Relaxed structures from a DFT study of an O vacancy near the interface of Hf0.5Zr0.5O2/SiO2 on Si(001)

They can include metastable forms and reference structures, such as a clean host or a free molecule. Learned potentials proposed many of the starting structures, and made any amorphous part.

A periodic cell (H8Hf34O259Si244Zr32, charge -1, net moment 1 μB), relaxed in HSE06:
577
Lattice="10.8885 10.8885 0 -10.8885 10.8885 0 1.0861 -0.355 38.0228" pbc="T T T"
O -2.559 8.117 0.238
O -8.03 13.615 0.175
O 2.863 13.617 0.181
O -2.561 19.001 0.228
Si -1.417 9.271 0.278
Si -6.853 14.739 0.297
Si 4.035 14.745 0.304
Si -1.421 20.156 0.264
Si 1.594 1.733 0.425
Si 2.016 7.055 0.367
Si -6.776 9.394 0.444
Si 4.119 9.392 0.439
Si 1.606 12.607 0.396
Si 2.013 17.942 0.385
Si -3.677 6.975 0.51
Si -3.672 17.852 0.501
Si -1.711 3.576 0.624
Si -3.38 12.686 0.579
Si 7.501 12.689 0.572
Si -1.705 14.46 0.621
Si 0.254 8.146 1.551
Si -8.06 10.947 1.632
Si 2.836 10.945 1.626
Si 0.248 19.038 1.552
Si 3.027 5.462 1.721
Si -2.405 10.907 1.723
Si 8.48 10.908 1.71
Si -5.212 13.669 1.669
Si 5.675 13.672 1.673
Si 3.027 16.349 1.733
Si -2.574 5.385 1.815
Si -5.248 8.193 1.76
Si 5.644 8.185 1.752
Si 0.111 13.638 1.843
Si -2.569 16.27 1.812
Si 0.1 2.764 1.863
Si -1.094 6.795 3.003
Si -9.359 9.535 3.006
Si 1.536 9.534 3.002
Si 7.039 9.57 3.049
Si -6.615 12.269 2.987
Si 4.276 12.267 2.987
Si -1.095 17.683 3.003
Si 1.561 4.16 3.073
Si -6.545 6.802 3.137
Si 4.344 6.8 3.13
Si -3.851 9.572 3.057
Si 1.559 15.039 3.068
Si -1.108 1.291 3.194
Si -3.961 4.108 3.17
Si -1.099 12.183 3.193
Si -3.959 14.995 3.166
Si -2.537 2.707 4.444
Si 0.216 5.489 4.447
Si -7.975 8.192 4.393
Si -2.478 8.165 4.376
Si 2.916 8.191 4.39
Si -5.256 10.916 4.391
Si 5.634 10.913 4.388
Si -7.958 13.63 4.384
Si -2.534 13.596 4.442
Si 2.93 13.627 4.383
Si 0.216 16.372 4.444
Si -2.479 19.053 4.374
Si -5.244 5.468 4.545
Si -10.633 10.837 4.499
Si 0.26 10.835 4.496
Si -5.244 16.355 4.541
Si -1.153 4.091 5.778
Si 4.254 4.082 5.809
Si -3.828 6.836 5.809
Si 1.572 6.845 5.785
Si -6.601 9.544 5.767
Si -1.148 9.498 5.8
Si 4.289 9.543 5.766
Si 6.983 12.25 5.785
Si -9.283 12.261 5.79
Si -3.903 12.252 5.785
Si 1.608 12.259 5.79
Si -1.154 14.98 5.778
Si 4.252 14.969 5.808
Si -3.829 17.724 5.807
Si 1.57 17.73 5.783
Si -1.15 20.385 5.8
Si 0.215 2.728 7.137
Si 2.912 5.473 7.141
Si -5.225 8.192 7.142
Si 5.664 8.191 7.142
Si -2.523 10.885 7.118
Si 8.365 10.885 7.119
Si -5.249 13.618 7.145
Si 0.215 13.615 7.136
Si 5.638 13.616 7.144
Si 2.912 16.36 7.141
Si -2.494 5.448 7.169
Si 0.21 8.158 7.17
Si -7.936 10.908 7.164
Si 2.954 10.906 7.164
Si -2.495 16.337 7.168
Si 0.208 19.044 7.169
Si -1.171 1.361 8.479
Si -3.888 4.081 8.501
Si 1.562 4.115 8.495
Si -6.592 6.81 8.495
Si -1.142 6.806 8.541
Si 4.297 6.81 8.495
Si -9.316 9.528 8.501
Si -3.859 9.547 8.507
Si 1.574 9.529 8.502
Si 7.029 9.546 8.507
Si -1.17 12.25 8.479
Si -6.574 12.268 8.528
Si 4.315 12.267 8.529
Si -3.887 14.971 8.502
Si 1.562 15.002 8.495
Si -1.143 17.695 8.541
Si 2.954 2.785 9.843
Si 0.17 10.868 9.833
Si 11.058 10.868 9.832
Si 2.954 13.672 9.843
Si -5.239 5.446 9.866
Si 0.211 5.441 9.892
Si 5.649 5.446 9.866
Si -7.934 8.181 9.863
Si -2.52 8.176 9.884
Si 2.954 8.181 9.863
Si 8.367 8.176 9.884
Si -5.193 10.913 9.875
Si 5.695 10.912 9.876
Si -2.538 13.596 9.86
Si 8.349 13.596 9.859
Si 0.211 16.329 9.891
Si 1.561 1.379 11.077
Si 1.562 12.267 11.079
Si -1.203 4.084 11.202
Si -3.9 6.815 11.225
Si 1.587 6.821 11.222
Si 6.989 6.815 11.225
Si -6.532 9.534 11.203
Si 4.357 9.533 11.204
Si -1.201 14.971 11.203
Si 1.587 17.709 11.222
Si 4.317 4.106 11.277
Si -1.181 9.538 11.269
Si 9.707 9.538 11.269
Si -3.86 12.247 11.292
Si 7.028 12.247 11.293
Si 4.317 14.994 11.277
Si 0.173 2.652 12.44
Si -7.921 10.974 12.406
Si 2.967 10.971 12.407
Si 0.176 13.541 12.441
Si -2.552 5.461 12.581
Si 2.966 5.518 12.612
Si -5.205 8.18 12.639
Si 0.221 8.173 12.583
Si 5.683 8.18 12.639
Si -2.551 16.349 12.579
Si 2.967 16.406 12.612
Si 0.221 19.061 12.582
Si -2.556 10.849 12.702
Si 8.332 10.849 12.703
Si -5.211 13.62 12.664
Si 5.678 13.619 12.665
Si 1.531 4.044 13.71
Si -9.22 9.605 13.748
Si 1.535 14.931 13.714
Si 1.668 9.603 13.751
Si -1.159 6.816 13.933
Si -6.611 12.205 13.932
Si -1.102 12.209 13.934
Si 4.279 12.202 13.932
Si 9.785 12.21 13.935
Si -1.157 17.704 13.931
Si -3.877 15.011 14.033
Si 7.01 15.012 14.036
Si -6.634 6.924 14.056
Si 4.253 6.924 14.057
Si -3.881 9.478 14.155
Si 7.007 9.477 14.157
Si 2.621 2.523 15.074
Si 0.044 5.179 15.069
Si 2.625 13.407 15.077
Si 0.045 16.067 15.069
Si 0.563 0.184 15.168
Si -2.166 2.965 15.199
Si -7.607 8.782 15.223
Si 3.279 8.78 15.228
Si -5.787 10.405 15.231
Si 5.1 10.403 15.234
Si 0.562 11.071 15.171
Si -2.165 13.852 15.196
Si -5.037 5.77 15.329
Si 5.853 5.769 15.325
Si -2.643 7.845 15.475
Si 8.247 7.844 15.473
O 1.562 1.397 15.597
O 1.562 12.285 15.598
O -1.049 4.083 15.663
O -1.049 14.971 15.663
O -3.824 6.766 15.77
O 7.066 6.765 15.768
H 0.83 5.802 16.155
H 0.83 16.693 16.154
O 3.039 3.33 16.417
O 3.051 14.204 16.423
O -2.713 13.085 16.528
O 8.174 13.09 16.533
O 0.329 10.258 16.575
H -5.508 10.833 16.631
H 5.382 10.833 16.633
O 0.328 21.144 16.57
O 5.12 5.413 16.732
O 2.501 8.668 16.696
O 5.118 16.306 16.738
O 2.505 19.558 16.692
O -1.97 8.103 16.956
O -1.967 18.988 16.954
Si 1.301 20.264 17.547
Si 1.3 9.378 17.554
O -4.409 14.451 17.897
O 6.481 14.46 17.903
Si 2.583 3.392 17.969
O -0.842 5.937 18
Si -3.027 13.619 18.025
Si 7.862 13.626 18.03
Si 2.585 14.273 17.972
O -0.841 16.82 17.995
O 1.069 4.004 18.094
Si 5.316 4.656 18.139
O 1.068 14.885 18.08
Si 5.313 15.549 18.145
Si -1.094 7.525 18.209
O 0.344 8.264 18.228
Si -1.088 18.408 18.204
O 0.35 19.146 18.22
O -1.663 3.502 18.499
O -1.664 14.386 18.494
O 3.828 4.213 18.634
O -8.232 12.801 18.582
O 2.651 12.8 18.601
O 3.826 15.1 18.637
Si -0.386 4.52 18.662
O -8.909 10.274 18.705
O 1.983 10.273 18.711
Si -0.385 15.401 18.653
O -3.435 12.419 18.997
O 7.453 12.426 19.002
O -4.959 5.581 19.322
O 5.94 5.578 19.311
Si -8.82 11.66 19.549
O -1.871 7.766 19.636
Si 2.068 11.654 19.565
O -1.857 18.652 19.633
O 0.564 1.262 19.919
O 0.559 12.134 19.934
O -4.25 10.107 20
O 6.651 10.11 20
O -0.177 4.763 20.233
O -0.166 15.639 20.222
Si -3.371 11.457 20.284
Si 7.527 11.461 20.286
O -1.779 11.156 20.462
O 9.122 11.162 20.452
Si -4.514 5.225 20.843
Si -4.509 16.11 20.834
O -7.95 11.501 20.889
O 2.939 11.495 20.905
Si -0.508 1.041 21.082
O -3.069 4.576 21.109
Si -0.517 11.918 21.095
O -3.063 15.466 21.105
Si -1.689 8.016 21.237
Si -1.674 18.899 21.234
Hf -4.898 8.831 21.343
Hf 6.002 8.83 21.337
O -4.522 6.699 21.531
O 6.366 6.698 21.519
O -5.604 15.076 21.468
O 5.284 15.083 21.488
O -0.498 8.956 21.589
O -0.498 19.856 21.594
O 3.267 5.785 21.704
O -3.822 12.12 21.673
O 7.087 12.117 21.681
O 3.254 16.668 21.721
Zr -1.161 15.367 21.847
O -0.858 2.432 21.905
Zr -1.173 4.492 21.858
O -6.744 8.256 21.911
O 4.154 8.259 21.923
O -0.863 13.311 21.914
O -3.025 8.608 22.048
O 7.872 8.593 22.041
O -1.572 6.614 22.096
O -1.548 17.497 22.088
O 2.864 3.173 22.202
Si 3.897 4.394 22.236
O 1.56 7.703 22.189
O 2.868 14.055 22.225
O 1.557 18.601 22.197
Si 3.895 15.282 22.255
Si 3.028 7.209 22.415
O 0.105 11.171 22.39
O 11.012 11.185 22.376
Si 3.023 18.098 22.421
O -5.485 10.292 22.619
O 5.436 10.28 22.626
Hf 3.153 11.949 22.831
Hf -7.741 11.957 22.809
O 0.396 4.814 23.188
Zr 0.693 9.236 23.155
O 0.4 15.676 23.183
Zr 0.694 20.137 23.158
O -8.304 9.995 23.308
O 2.581 9.974 23.296
Zr -3.307 6.666 23.383
Zr -3.296 17.546 23.362
Hf -4.311 11.766 23.571
Hf 6.598 11.773 23.583
O -5.999 12.846 23.614
O 4.907 12.841 23.607
O 1.59 1.847 23.751
O 1.584 12.719 23.754
O -4.419 15.927 23.849
O 3.845 4.625 23.888
O -4.421 5.049 23.899
O 3.846 15.514 23.906
Hf -0.455 1.579 23.98
O -2.035 4.901 23.979
Hf -0.45 12.451 24.002
O -2.48 12.886 24.04
O 8.42 12.909 24.043
O -2.029 15.778 23.962
O 3.351 7.224 24.083
O -5.016 7.641 24.089
O 5.888 7.632 24.093
O 3.349 18.124 24.087
Hf 1.851 3.85 24.219
Zr -6.456 9.226 24.178
Zr 4.437 9.223 24.166
Hf 1.856 14.724 24.237
O 0.585 7.838 24.714
O 0.577 18.744 24.712
Zr -0.467 6.039 24.798
O -2.165 7.471 24.842
O -0.247 10.649 24.805
O 10.631 10.672 24.798
Zr -0.449 16.925 24.768
O -2.15 18.344 24.819
O -4.649 10.181 24.932
O 6.243 10.188 24.949
Hf 5.05 5.943 25.032
O -7.179 11.239 25.117
O 3.701 11.215 25.077
Zr -3.379 14.528 25.062
Zr 7.495 14.534 25.107
Hf 5.023 16.844 25.054
O 0.116 3.094 25.301
O 0.127 13.967 25.32
O 1.383 5.491 25.51
O 1.401 16.392 25.477
O -4.314 12.591 25.57
O 6.583 12.62 25.558
Zr -6.35 13.104 25.789
Zr 4.556 13.074 25.791
O 2.709 3.035 25.941
O 2.72 13.901 25.954
O -5.3 14.923 25.96
O 5.571 14.955 26.021
Hf 2.154 7.322 26.068
O -7.205 8.797 26.075
O 3.712 8.766 26.073
Hf 2.133 18.231 26.08
O 6.734 6.244 26.351
O -4.205 6.337 26.388
O 3.766 6.049 26.558
O -2.256 9.768 26.579
O 8.634 9.752 26.574
O -1.068 16.89 26.647
O 3.748 16.983 26.58
O -1.107 6.028 26.674
Hf 8.328 7.577 26.831
Hf 10.52 10.479 26.845
Zr 6.802 10.577 26.843
Zr -4.045 10.672 26.8
O 1.469 0.811 26.929
Hf -2.581 7.612 26.854
O 1.273 9.117 26.934
Hf -0.346 10.451 26.854
O 1.471 11.674 26.916
O 1.254 20.048 26.934
O -2.924 3.801 27.009
Zr -7.873 10.492 26.973
Zr 3.012 10.455 26.956
O -2.894 14.625 26.959
O -0.93 1.514 27.134
O -0.943 12.36 27.124
Hf 0.922 2.746 27.21
Hf 0.954 13.617 27.237
O 4.745 11.642 27.347
O -6.176 11.78 27.4
O 6.584 8.711 27.607
O -4.358 8.865 27.643
Zr -4.372 15.8 27.937
Zr -4.427 5.009 27.963
O 1.921 6.895 28.116
O -0.922 7.946 28.121
O 1.838 17.788 28.093
O -0.93 18.812 28.103
O -3.613 12.04 28.244
O 7.35 12.013 28.157
O -0.497 3.952 28.267
O -0.494 14.811 28.26
O 2.251 3.773 28.392
O 2.253 14.688 28.388
Hf -2.001 13.397 28.46
Hf 8.87 13.42 28.469
O -5.962 14.533 28.481
Zr 3.365 5.475 28.55
O -2.873 6.206 28.622
Zr 3.37 16.414 28.593
O -2.837 17.037 28.594
O 4.846 14.813 28.656
Hf -0.94 5.885 28.843
Hf -0.899 16.76 28.811
O 5.225 6.365 28.898
O -5.701 6.54 28.915
O 10.593 10.35 28.936
O -0.244 10.358 28.941
O -8.109 9.718 28.951
O 2.746 9.752 28.964
Zr 5.605 12.825 29.01
Zr 0.832 8.534 29.069
Zr 0.808 19.428 29.052
Zr -5.28 12.773 29.286
O 0.901 1.882 29.442
O 0.974 12.772 29.436
Hf 5.825 8.282 29.456
Hf -5.11 8.417 29.483
O 7.202 14.293 29.493
O -3.579 14.357 29.485
O 5.456 10.361 29.575
O -5.495 10.533 29.742
O 3.837 12.423 29.903
O -7.166 12.419 29.97
O 0.189 6.951 30.203
O 0.165 17.858 30.202
Hf 2.337 2.977 30.285
O -1.6 12.767 30.337
O 9.237 12.778 30.343
Hf 2.436 13.877 30.272
O 2.906 5.109 30.442
O 2.788 16.07 30.444
O -3.505 8.244 30.476
O 7.421 8.168 30.473
Hf 3.723 10.385 30.541
Hf -7.312 10.398 30.605
Zr 0.06 11.404 30.666
Zr 10.849 11.406 30.658
O -1.377 4.69 30.803
O -1.28 15.527 30.829
O 4.438 8.449 30.941
O -6.458 8.547 31.009
O 0.877 9.378 30.987
O 0.9 20.272 30.971
O -5.049 13.43 31.339
Zr 7.787 14.147 31.483
Zr -2.939 14.164 31.479
O 2.094 11.771 31.634
O 1.952 0.892 31.688
O 1.027 3.719 31.71
O 1.127 14.525 31.771
Si -0.349 4.518 32.024
Si 7.748 8.402 32.031
Si -3.166 8.453 32.035
O 3.66 14.364 32.036
Si -0.234 15.36 32.042
O 3.48 3.404 32.16
O -3.787 5.026 32.165
Hf 0.269 7.887 32.233
O -3.781 15.851 32.176
Hf 0.309 18.742 32.217
O 2.398 7.252 32.347
O -1.713 7.883 32.302
O -1.682 18.748 32.314
O 7.478 9.949 32.382
O -3.379 10.008 32.39
O -0.96 11.06 32.384
O 9.86 11.055 32.384
O 2.426 18.126 32.358
Zr 2.482 5.215 32.531
Si 5.087 13.646 32.482
Si -6.071 13.524 32.601
Zr 2.597 16.075 32.554
O 0.322 5.829 32.688
O 3.41 9.935 32.745
O -3.056 12.638 32.714
O 7.707 12.58 32.658
O 0.4 16.691 32.677
O -7.693 9.882 32.791
O 6.542 7.613 32.868
O -4.366 7.661 32.882
O 4.409 12.166 32.921
O 4.763 5.987 33.041
Hf 4.086 7.984 33.013
Si -2.439 11.184 33.009
Si 8.375 11.155 32.997
Si 2.938 11.475 33.02
O -6.637 12.045 32.99
O 4.754 16.91 33.045
Hf -6.824 8.008 33.055
Si -8.149 11.405 33.079
O -1.118 3.613 33.164
Si -4.491 6.005 33.203
Si 6.404 5.967 33.195
O -1.062 14.485 33.169
O -5.467 14.235 33.941
O 0.31 8.738 34.03
O 5.43 14.367 33.975
O 0.321 19.603 34.019
O 2.059 11.731 34.327
O 1.92 0.82 34.402
O 2.444 5.262 34.491
O 2.456 16.144 34.514
O -3.682 5.894 34.614
O -2.609 10.995 34.631
O 8.22 11.001 34.62
O -3.675 16.734 34.609
Si -0.892 3.466 34.812
Si -0.863 14.334 34.819
O 3.441 7.67 34.885
O 3.43 18.561 34.924
O 0.631 2.918 35.184
O 0.65 13.759 35.178
O 8.811 13.415 35.335
O 3.492 2.556 35.441
O -1.246 4.93 35.386
O -1.602 7.485 35.364
O -2.066 13.418 35.354
O -1.221 15.805 35.38
O -1.608 18.356 35.351
Si 1.96 1.98 35.538
Si 2.475 6.513 35.513
Si -0.113 8.166 35.462
Si 2.01 12.851 35.505
O 3.504 13.498 35.46
Si -5.772 13.706 35.464
Si 5.122 13.774 35.45
Si 2.465 17.392 35.535
Si -0.117 19.04 35.45
Si -2.385 6.086 35.576
Si -3.058 12.165 35.644
Si 7.798 12.18 35.637
O -4.669 12.496 35.602
O 6.202 12.537 35.593
Si -2.374 16.949 35.566
O 0.972 7.03 35.837
O 0.959 17.904 35.849
O -0.074 9.242 36.712
O -5.448 14.697 36.722
O 5.451 14.727 36.746
O -0.084 20.124 36.697
O 1.876 1.28 37.001
O 2.908 5.932 36.973
O 1.917 12.125 36.96
O 2.893 16.814 36.998
O -3.005 6.016 37.077
O 8.137 11.719 37.142
O -2.994 16.882 37.069
O -2.734 11.705 37.151
H -0.142 3.653 37.322
H -5.043 9.613 37.258
H 5.855 9.611 37.254
H -0.145 14.534 37.314
O -6.775 7.91 38.003
O 4.116 7.913 37.992
